Relaxed structures: P-62m TaN(10-11) on F-43m BeS(100)

4 cells of TaN(10-11) on 10 of BeS(100), with [10-1-2] along [02-1]; the film is strained by +4.7% and +1.6% in the plane and −1.4% along its normal. The learned potential PET-MAD placed the film on the substrate, for up to three pairs of terminations. DFT then relaxed up to 6 Å on each side of the interface, with the rest of the substrate held and the rest of the film rigid, and the same atoms of each slab alone.

The interface (80 Be, 60 N, 80 S and 60 Ta atoms), relaxed in r2SCAN+rVV10:
280
Lattice="-3.4399 10.3196 0 -10.3196 -3.4399 0 0 0 44.8" pbc="T T F"
Be -6.879 0.002 7.178
Be 0 0.002 7.178
Be -10.319 3.442 7.178
Be -3.439 3.442 7.178
Be -6.879 6.881 7.178
S -6.879 -1.857 7.344
S -10.322 -1.58 7.343
S -10.319 1.583 7.344
S -3.44 1.583 7.344
S -6.882 1.859 7.343
S -6.879 5.022 7.344
S -10.322 5.299 7.343
S -3.443 5.299 7.343
S -3.439 8.462 7.344
S -6.882 8.739 7.343
Be -8.601 -1.721 8.595
Be -8.599 1.717 8.596
Be -5.161 1.719 8.595
Be -1.719 1.717 8.596
Be -12.039 5.157 8.596
Be -8.601 5.159 8.595
Be -5.159 5.157 8.596
Be -1.721 5.159 8.595
Be -8.599 8.596 8.596
Be -5.161 8.598 8.595
S -8.594 -0.001 9.82
S -5.165 -0.002 9.82
S -1.714 -0.001 9.82
S -12.034 3.439 9.82
S -8.605 3.438 9.82
S -5.154 3.439 9.82
S -1.726 3.438 9.82
S -12.045 6.878 9.82
S -8.594 6.879 9.82
S -5.166 6.878 9.82
Be -10.319 0 11.029
Be -6.88 0 11.038
Be -3.439 0 11.029
Be 0 0 11.038
Be -10.32 3.44 11.038
Be -6.879 3.44 11.029
Be -3.44 3.44 11.038
Be -10.319 6.88 11.029
Be -6.88 6.88 11.038
Be -3.439 6.88 11.029
S -10.32 -1.72 12.233
S -6.88 -1.72 12.233
S -10.32 1.72 12.233
S -6.88 1.72 12.233
S -3.44 1.72 12.233
S -10.32 5.16 12.233
S -6.88 5.16 12.233
S -3.44 5.16 12.233
S -6.88 8.6 12.233
S -3.44 8.6 12.233
Be -8.6 -1.72 13.449
Be -5.16 -1.72 13.449
Be -8.6 1.72 13.449
Be -5.16 1.72 13.449
Be -1.72 1.72 13.449
Be -12.04 5.16 13.449
Be -8.6 5.16 13.449
Be -5.16 5.16 13.449
Be -1.72 5.16 13.449
Be -5.16 8.6 13.449
S -8.6 0 14.665
S -5.16 0 14.665
S -1.72 0 14.665
S -12.04 3.44 14.665
S -8.6 3.44 14.665
S -5.16 3.44 14.665
S -1.72 3.44 14.665
S -12.04 6.88 14.665
S -8.6 6.88 14.665
S -5.16 6.88 14.665
Be -10.32 0 15.881
Be -6.88 0 15.881
Be -3.44 0 15.881
Be 0 0 15.881
Be -10.32 3.44 15.881
Be -6.88 3.44 15.881
Be -3.44 3.44 15.881
Be -10.32 6.88 15.881
Be -6.88 6.88 15.881
Be -3.44 6.88 15.881
S -10.32 -1.72 17.098
S -6.88 -1.72 17.098
S -10.32 1.72 17.098
S -6.88 1.72 17.098
S -3.44 1.72 17.098
S -10.32 5.16 17.098
S -6.88 5.16 17.098
S -3.44 5.16 17.098
S -6.88 8.6 17.098
S -3.44 8.6 17.098
Be -8.6 -1.72 18.314
Be -5.16 -1.72 18.314
Be -8.6 1.72 18.314
Be -5.16 1.72 18.314
Be -1.72 1.72 18.314
Be -12.04 5.16 18.314
Be -8.6 5.16 18.314
Be -5.16 5.16 18.314
Be -1.72 5.16 18.314
Be -5.16 8.6 18.314
S -8.6 0 19.53
S -5.16 0 19.53
S -1.72 0 19.53
S -12.04 3.44 19.53
S -8.6 3.44 19.53
S -5.16 3.44 19.53
S -1.72 3.44 19.53
S -12.04 6.88 19.53
S -8.6 6.88 19.53
S -5.16 6.88 19.53
Be -10.331 -0.026 20.746
Be -6.877 -0.005 20.705
Be -3.429 0.025 20.736
Be -6.894 3.5 20.714
Be -3.415 3.477 20.748
Be -10.319 6.82 20.724
Be -10.316 3.428 20.767
Be -6.874 6.887 20.759
Be -3.439 6.881 20.776
Be -3.446 10.288 20.752
S -6.915 -1.79 21.844
S -6.852 1.782 21.814
S -10.308 1.69 21.944
S -3.335 1.769 21.94
S -6.868 8.626 21.931
S -10.37 -1.771 21.961
S -10.301 5.14 22.049
S -6.91 5.184 22.045
S -3.407 5.168 22.025
S -3.452 8.595 22.026
Be -5.217 -1.674 23.029
Be -8.516 1.605 23.04
Be -5.11 1.816 22.965
Be -8.611 -1.772 23.064
Be -5.165 5.214 23.221
Be -5.215 8.657 23.221
Be -11.937 1.677 23.259
Be -1.702 1.715 23.31
Be -12.027 5.089 23.261
Be -8.616 5.135 23.351
S -5.354 0.12 23.923
S -8.378 -0.089 24.181
S -8.473 3.192 24.374
S -4.947 3.462 24.425
S -12.202 6.818 24.435
S -5.346 7.003 24.413
S -11.918 3.353 24.505
S -8.709 7.145 24.54
S -1.543 3.404 24.567
S -1.824 0.005 24.728
Be -9.989 -0.665 25.057
Be -3.862 0.105 25.126
Be -3.503 6.612 25.069
Be -6.707 3.431 25.404
Be -10.552 7.543 25.35
N -9.892 -1.513 26.429
N -4.615 0.026 26.546
N -3.808 6.009 26.496
N -9.012 4.542 26.643
Ta -13.578 6.797 26.79
Ta -9.24 2.572 26.859
Ta -4.322 4.087 26.917
Ta -8.53 8.346 26.923
N -12.455 4.946 27.249
Ta -5.366 7.173 27.243
N -8.094 0.667 27.286
Ta -6.153 1.168 27.291
N -3.052 2.304 27.295
Ta -1.124 2.944 27.321
Ta -10.494 5.54 27.382
N -7.296 6.63 27.361
Ta -8.071 -1.5 27.614
Ta -2.101 6.256 27.628
Ta -2.934 0.178 27.681
Ta -7.239 4.531 27.682
N -4.757 9.001 28.031
N -10.784 1.32 28.052
N -5.61 2.956 28.222
N -9.885 7.3 28.258
N -9.338 -3.016 28.682
N -3.293 4.664 28.722
N -4.141 -1.344 28.77
N -8.466 2.982 28.768
Ta -8.887 0.885 29.234
Ta -13.189 5.187 29.212
Ta -3.721 2.572 29.266
Ta -8.005 6.895 29.308
N -7.654 -0.915 29.642
N -11.965 3.375 29.644
Ta -5.655 -0.27 29.664
N -2.482 0.774 29.672
Ta -0.505 1.468 29.655
Ta -9.978 4.032 29.69
N -6.769 5.091 29.698
Ta -4.793 5.75 29.663
Ta -11.861 1.206 30.001
Ta -11.017 7.242 30.041
Ta -5.815 8.931 30.019
Ta -6.696 2.916 30.053
N -10.259 -0.223 30.576
N -5.092 1.481 30.596
N -9.397 5.789 30.608
N -4.23 7.509 30.571
N -7.947 1.437 31.122
N -2.778 3.159 31.128
N -12.251 5.742 31.113
N -7.069 7.464 31.149
Ta -8.374 -0.674 31.647
Ta -2.354 7.062 31.644
Ta -3.206 1.032 31.662
Ta -7.508 5.335 31.674
N -11.409 1.848 32.047
N -6.249 3.568 32.047
N -10.549 7.868 32.047
N -5.389 9.588 32.047
Ta -9.445 2.496 32.051
Ta -4.285 4.216 32.051
Ta -8.585 8.516 32.051
Ta -3.425 10.236 32.051
Ta -11.352 -0.334 32.446
Ta -6.192 1.385 32.446
Ta -10.492 5.685 32.446
Ta -5.332 7.405 32.446
N -9.733 -1.785 32.974
N -4.574 -0.065 32.974
N -8.873 4.235 32.974
N -3.714 5.955 32.974
N -7.425 -0.106 33.522
N -2.265 1.614 33.522
N -11.725 4.194 33.522
N -6.565 5.914 33.522
Ta -7.842 -2.213 34.077
Ta -2.682 -0.493 34.077
Ta -12.142 2.087 34.077
Ta -6.982 3.807 34.077
N -10.927 0.288 34.452
Ta -8.94 0.913 34.452
N -5.767 2.008 34.452
Ta -3.78 2.633 34.452
N -10.066 6.308 34.452
Ta -8.08 6.933 34.452
N -4.907 8.028 34.452
Ta -2.92 8.653 34.452
Ta -5.677 -0.174 34.837
Ta -0.517 1.546 34.837
Ta -9.977 4.126 34.837
Ta -4.817 5.846 34.837
N -8.36 2.701 35.332
N -3.2 4.421 35.332
N -12.66 7.001 35.332
N -7.5 8.721 35.332
N -6.977 -1.643 36
N -1.818 0.077 36
N -11.277 2.657 36
N -6.118 4.377 36
Ta -11.559 0.397 36.47
Ta -6.399 2.117 36.47
Ta -10.699 6.417 36.47
Ta -5.54 8.137 36.47
Ta -8.487 -0.457 36.809
Ta -3.327 1.263 36.809
Ta -7.627 5.563 36.809
Ta -2.467 7.282 36.809
N -10.321 -1.324 36.909
N -5.161 0.396 36.909
N -9.461 4.696 36.909
N -4.301 6.416 36.909
Ta -9.374 2.502 37.06
Ta -4.214 4.222 37.06
Ta -13.674 6.802 37.06
Ta -8.514 8.522 37.06
N -7.923 1.271 37.654
N -2.763 2.99 37.654
N -12.223 5.571 37.654
N -7.063 7.29 37.654

The strained slab of P-62m TaN(10-11) alone (60 N and 60 Ta atoms), relaxed in r2SCAN+rVV10:
120
Lattice="-3.4399 10.3196 0 -10.3196 -3.4399 0 0 0 25.6" pbc="T T F"
N -9.755 -1.642 7.22
N -4.595 0.078 7.22
N -8.895 4.378 7.22
N -3.735 6.098 7.22
Ta -9.319 2.52 7.76
Ta -4.159 4.24 7.76
Ta -13.619 6.82 7.76
Ta -8.459 8.54 7.76
N -8.06 0.663 8.004
N -2.9 2.383 8.004
N -12.36 4.963 8.004
N -7.2 6.683 8.004
Ta -11.234 -0.597 8.068
Ta -6.075 1.123 8.068
Ta -10.374 5.423 8.068
Ta -5.215 7.143 8.068
Ta -8.004 -1.455 8.353
Ta -2.844 0.265 8.353
Ta -12.304 2.844 8.353
Ta -7.144 4.564 8.353
N -10.716 1.248 8.901
N -5.556 2.968 8.901
N -9.856 7.267 8.901
N -4.696 8.988 8.901
N -9.248 -3.066 9.514
N -4.088 -1.346 9.514
N -8.388 2.954 9.514
N -3.228 4.674 9.514
Ta -8.822 0.847 10.005
Ta -3.662 2.567 10.005
Ta -13.121 5.147 10.005
Ta -7.962 6.867 10.005
Ta -10.77 -2.003 10.425
N -7.589 -0.948 10.398
Ta -5.61 -0.283 10.425
N -2.429 0.772 10.398
N -11.889 3.352 10.398
Ta -9.91 4.017 10.425
N -6.729 5.071 10.398
Ta -4.75 5.737 10.425
Ta -11.793 1.186 10.775
Ta -6.634 2.906 10.775
Ta -10.933 7.205 10.775
Ta -5.774 8.925 10.775
N -10.194 -0.246 11.341
N -5.035 1.474 11.341
N -9.335 5.774 11.341
N -4.175 7.494 11.341
N -7.881 1.42 11.878
N -2.721 3.14 11.878
N -12.181 5.72 11.878
N -7.021 7.44 11.878
Ta -8.308 -0.698 12.402
Ta -3.148 1.022 12.402
Ta -12.608 3.602 12.402
Ta -7.448 5.322 12.402
N -11.347 1.829 12.797
Ta -9.383 2.477 12.8
N -6.187 3.549 12.797
Ta -4.223 4.197 12.8
Ta -13.683 6.777 12.8
N -10.487 7.848 12.797
Ta -8.523 8.496 12.8
N -5.327 9.568 12.797
Ta -11.29 -0.354 13.195
Ta -6.13 1.366 13.195
Ta -10.43 5.666 13.195
Ta -5.27 7.386 13.195
N -9.671 -1.804 13.723
N -4.512 -0.084 13.723
N -8.812 4.215 13.723
N -3.652 5.936 13.723
N -7.363 -0.125 14.271
N -2.203 1.595 14.271
N -11.663 4.175 14.271
N -6.503 5.895 14.271
Ta -7.78 -2.232 14.826
Ta -2.62 -0.512 14.826
Ta -12.08 2.068 14.826
Ta -6.92 3.788 14.826
N -10.865 0.269 15.201
Ta -8.878 0.894 15.201
N -5.705 1.989 15.201
Ta -3.718 2.614 15.201
Ta -13.178 5.194 15.201
N -10.005 6.288 15.201
Ta -8.018 6.913 15.201
N -4.845 8.008 15.201
Ta -10.775 -1.913 15.586
Ta -5.615 -0.193 15.586
Ta -9.915 4.107 15.586
Ta -4.755 5.827 15.586
N -8.298 2.682 16.081
N -3.138 4.402 16.081
N -12.598 6.982 16.081
N -7.438 8.702 16.081
N -6.915 -1.662 16.749
N -1.756 0.058 16.749
N -11.215 2.638 16.749
N -6.056 4.357 16.749
Ta -11.497 0.378 17.219
Ta -6.338 2.098 17.219
Ta -10.637 6.398 17.219
Ta -5.478 8.118 17.219
Ta -8.425 -0.476 17.558
Ta -3.265 1.244 17.558
Ta -12.725 3.823 17.558
Ta -7.565 5.543 17.558
N -10.259 -1.343 17.659
N -5.099 0.377 17.659
N -9.399 4.677 17.659
N -4.239 6.397 17.659
Ta -9.312 2.483 17.81
Ta -4.152 4.203 17.81
Ta -13.612 6.783 17.81
Ta -8.452 8.503 17.81
N -7.861 1.251 18.403
N -2.701 2.971 18.403
N -12.161 5.551 18.403
N -7.001 7.271 18.403

The interface (80 Be, 60 N, 80 S and 60 Ta atoms), relaxed in r2SCAN+rVV10:
280
Lattice="-3.4399 10.3196 0 -10.3196 -3.4399 0 0 0 44.8" pbc="T T F"
S -6.883 -1.716 6.614
S -10.322 1.724 6.614
S -3.443 1.724 6.614
S -6.883 5.164 6.614
S -3.443 8.604 6.614
Be -8.174 -1.722 8.039
Be -5.594 -1.722 8.04
Be -11.614 1.718 8.039
Be -9.034 1.718 8.04
Be -4.734 1.718 8.039
Be -2.154 1.718 8.04
Be -12.473 5.158 8.04
Be -8.174 5.158 8.039
Be -5.594 5.158 8.04
Be -4.734 8.598 8.039
S -8.6 -0.002 9.131
S -5.164 -0.002 9.132
S -1.72 -0.002 9.131
S -12.04 3.438 9.131
S -8.604 3.438 9.132
S -5.16 3.438 9.131
S -1.725 3.438 9.132
S -12.044 6.878 9.132
S -8.6 6.878 9.131
S -5.164 6.878 9.132
Be -10.322 -3.418 10.358
Be -10.322 -0.024 10.353
Be -6.882 0.022 10.358
Be -3.442 -0.024 10.353
Be -6.882 3.416 10.353
Be -10.322 3.462 10.358
Be -3.442 3.462 10.358
Be -10.322 6.855 10.353
Be -6.882 6.901 10.358
Be -3.442 6.855 10.353
S -10.319 -1.719 11.573
S -6.879 -1.723 11.55
S -10.319 1.717 11.55
S -6.88 1.721 11.573
S -3.44 1.717 11.55
S -10.319 5.161 11.573
S -6.879 5.157 11.55
S -3.44 5.16 11.573
S -6.88 8.6 11.573
S -3.44 8.597 11.55
Be -8.6 -1.72 12.771
Be -5.16 -1.72 12.771
Be -8.6 1.72 12.771
Be -5.16 1.72 12.771
Be -1.72 1.72 12.771
Be -12.04 5.16 12.771
Be -8.6 5.16 12.771
Be -5.16 5.16 12.771
Be -1.72 5.16 12.771
Be -5.16 8.6 12.771
S -8.6 0 13.987
S -5.16 0 13.987
S -1.72 0 13.987
S -12.04 3.44 13.987
S -8.6 3.44 13.987
S -5.16 3.44 13.987
S -1.72 3.44 13.987
S -12.04 6.88 13.987
S -8.6 6.88 13.987
S -5.16 6.88 13.987
Be -10.32 0 15.203
Be -6.88 0 15.203
Be -3.44 0 15.203
Be 0 0 15.203
Be -10.32 3.44 15.203
Be -6.88 3.44 15.203
Be -3.44 3.44 15.203
Be -10.32 6.88 15.203
Be -6.88 6.88 15.203
Be -3.44 6.88 15.203
S -10.32 -1.72 16.419
S -6.88 -1.72 16.419
S -10.32 1.72 16.419
S -6.88 1.72 16.419
S -3.44 1.72 16.419
S -10.32 5.16 16.419
S -6.88 5.16 16.419
S -3.44 5.16 16.419
S -6.88 8.6 16.419
S -3.44 8.6 16.419
Be -8.6 -1.72 17.635
Be -5.16 -1.72 17.635
Be -8.6 1.72 17.635
Be -5.16 1.72 17.635
Be -1.72 1.72 17.635
Be -12.04 5.16 17.635
Be -8.6 5.16 17.635
Be -5.16 5.16 17.635
Be -1.72 5.16 17.635
Be -5.16 8.6 17.635
S -8.6 0 18.852
S -5.16 0 18.852
S -1.72 0 18.852
S -12.04 3.44 18.852
S -8.6 3.44 18.852
S -5.16 3.44 18.852
S -1.72 3.44 18.852
S -12.04 6.88 18.852
S -8.6 6.88 18.852
S -5.16 6.88 18.852
Be -10.32 0 20.068
Be -6.88 0 20.068
Be -3.44 0 20.068
Be 0 0 20.068
Be -10.32 3.44 20.068
Be -6.88 3.44 20.068
Be -3.44 3.44 20.068
Be -10.32 6.88 20.068
Be -6.88 6.88 20.068
Be -3.44 6.88 20.068
S -3.433 5.138 21.229
S -10.311 5.163 21.216
S -3.499 8.601 21.23
S -10.352 -1.697 21.293
S -6.914 -1.686 21.276
S -10.225 1.711 21.294
S -3.417 1.704 21.33
S -6.864 5.124 21.318
S -6.94 8.596 21.277
S -6.833 1.758 21.375
Be -12.062 5.248 22.34
Be -12.008 1.658 22.366
Be -5.216 8.534 22.429
Be -5.242 -1.714 22.49
Be -8.636 -1.62 22.506
Be -5.08 5.016 22.537
Be -8.641 5.104 22.474
Be -1.713 1.739 22.562
Be -5.073 1.838 22.647
Be -8.517 1.772 22.663
S -12.033 3.437 23.396
S -12.194 6.952 23.51
S -1.577 3.491 23.747
S -8.666 6.833 23.656
S -5.231 6.834 23.65
S -1.832 -0.172 23.774
S -5.275 -0.002 23.809
S -8.558 0.062 23.926
S -8.739 3.547 23.882
S -4.842 3.496 23.907
Be -10.515 6.538 24.441
Be -3.398 6.783 24.416
Be -3.594 -0.647 24.615
Be -6.921 6.495 24.848
Be -10.291 0.496 25.047
Be -10.61 3.3 24.954
Be -2.985 3.618 25.243
Be -6.904 0.112 25.315
Be -4.175 9.878 25.512
Be -7.595 4.211 25.578
S -11.245 5.245 25.745
S -10.538 -1.934 25.99
S -6.603 2.192 25.966
S -7.327 8.262 26.069
S -2.896 6.076 26.156
N -6.74 -0.607 26.85
N -4.113 8.917 26.83
N -2.495 3.496 26.859
N -8.411 4.508 26.958
Ta -11.263 1.592 27.311
Ta -5.356 0.852 27.522
Ta -7.094 6.027 27.464
Ta -12.881 6.817 27.476
Ta -8.511 -0.102 27.824
N -3.205 0.873 27.787
Ta -4.154 4.281 27.825
N -9.188 1.805 27.88
Ta -10.159 5.007 27.886
N -5.015 6.173 27.931
N -10.859 6.993 27.891
Ta -5.884 9.331 27.871
Ta -1.433 2.203 28.13
Ta -7.493 3.09 28.208
Ta -3.298 7.421 28.204
Ta -9.175 8.267 28.18
N -9.552 -1.646 28.721
N -5.269 2.695 28.679
N -11.34 3.518 28.651
N -7.029 7.847 28.792
N -5.264 -0.209 29.324
N -11.274 0.614 29.254
N -6.977 4.933 29.323
N -12.978 5.804 29.318
Ta -3.81 1.402 29.794
Ta -9.875 2.251 29.784
Ta -11.528 7.413 29.841
Ta -5.586 6.57 29.858
Ta -7.021 0.354 30.206
N -1.645 1.478 30.191
N -7.679 2.341 30.21
Ta -2.71 4.658 30.171
Ta -8.713 5.512 30.25
N -3.392 6.652 30.215
N -9.387 7.52 30.22
Ta -4.411 9.821 30.223
Ta -10.194 -0.734 30.575
Ta -5.877 3.562 30.578
Ta -11.917 4.41 30.57
Ta -7.619 8.749 30.606
N -8.079 -1.14 31.145
N -3.769 3.162 31.124
N -9.802 4.013 31.146
N -5.5 8.328 31.158
N -3.726 0.315 31.679
N -9.754 1.158 31.674
N -5.443 5.457 31.693
N -11.46 6.314 31.69
Ta -2.278 1.92 32.205
Ta -8.309 2.774 32.205
Ta -4.003 7.076 32.218
Ta -10.021 7.939 32.221
N -10.432 -1.468 32.602
Ta -5.472 0.872 32.606
Ta -11.492 1.732 32.606
N -6.132 2.832 32.602
N -12.152 3.692 32.602
Ta -7.192 6.032 32.606
Ta -13.212 6.892 32.606
N -7.852 7.992 32.602
Ta -8.652 -0.204 33.001
Ta -4.352 4.096 33.001
Ta -10.372 4.956 33.001
Ta -6.072 9.255 33.001
N -6.521 -0.628 33.529
N -2.221 3.671 33.529
N -8.24 4.531 33.529
N -3.941 8.831 33.529
N -2.179 0.817 34.077
N -8.199 1.677 34.077
N -3.899 5.977 34.077
N -9.919 6.837 34.077
Ta -11.063 -1.025 34.632
Ta -6.763 3.275 34.632
Ta -12.783 4.135 34.632
Ta -8.483 8.435 34.632
N -8.895 -0.918 35.007
Ta -3.903 1.418 35.007
Ta -9.922 2.278 35.007
N -4.595 3.382 35.007
N -10.615 4.242 35.007
Ta -5.623 6.578 35.007
Ta -11.643 7.438 35.007
N -6.315 8.542 35.007
Ta -7.096 0.319 35.392
Ta -2.796 4.619 35.392
Ta -8.816 5.479 35.392
Ta -4.516 9.779 35.392
N -4.986 -0.119 35.887
N -11.005 0.741 35.887
N -6.706 5.041 35.887
N -12.725 5.901 35.887
N -0.681 1.381 36.555
N -6.7 2.241 36.555
N -2.401 6.541 36.555
N -8.42 7.401 36.555
Ta -9.362 -0.477 37.025
Ta -5.062 3.823 37.025
Ta -11.082 4.683 37.025
Ta -6.782 8.983 37.025
Ta -2.535 1.878 37.364
Ta -8.555 2.738 37.364
Ta -4.255 7.037 37.364
Ta -10.275 7.897 37.364
N -7.242 -0.435 37.464
N -2.942 3.865 37.464
N -8.962 4.725 37.464
N -4.662 9.024 37.464
Ta -5.435 0.811 37.615
Ta -11.454 1.671 37.615
Ta -7.155 5.971 37.615
Ta -13.174 6.831 37.615
N -3.579 0.39 38.209
N -9.599 1.25 38.209
N -5.299 5.55 38.209
N -11.319 6.409 38.209
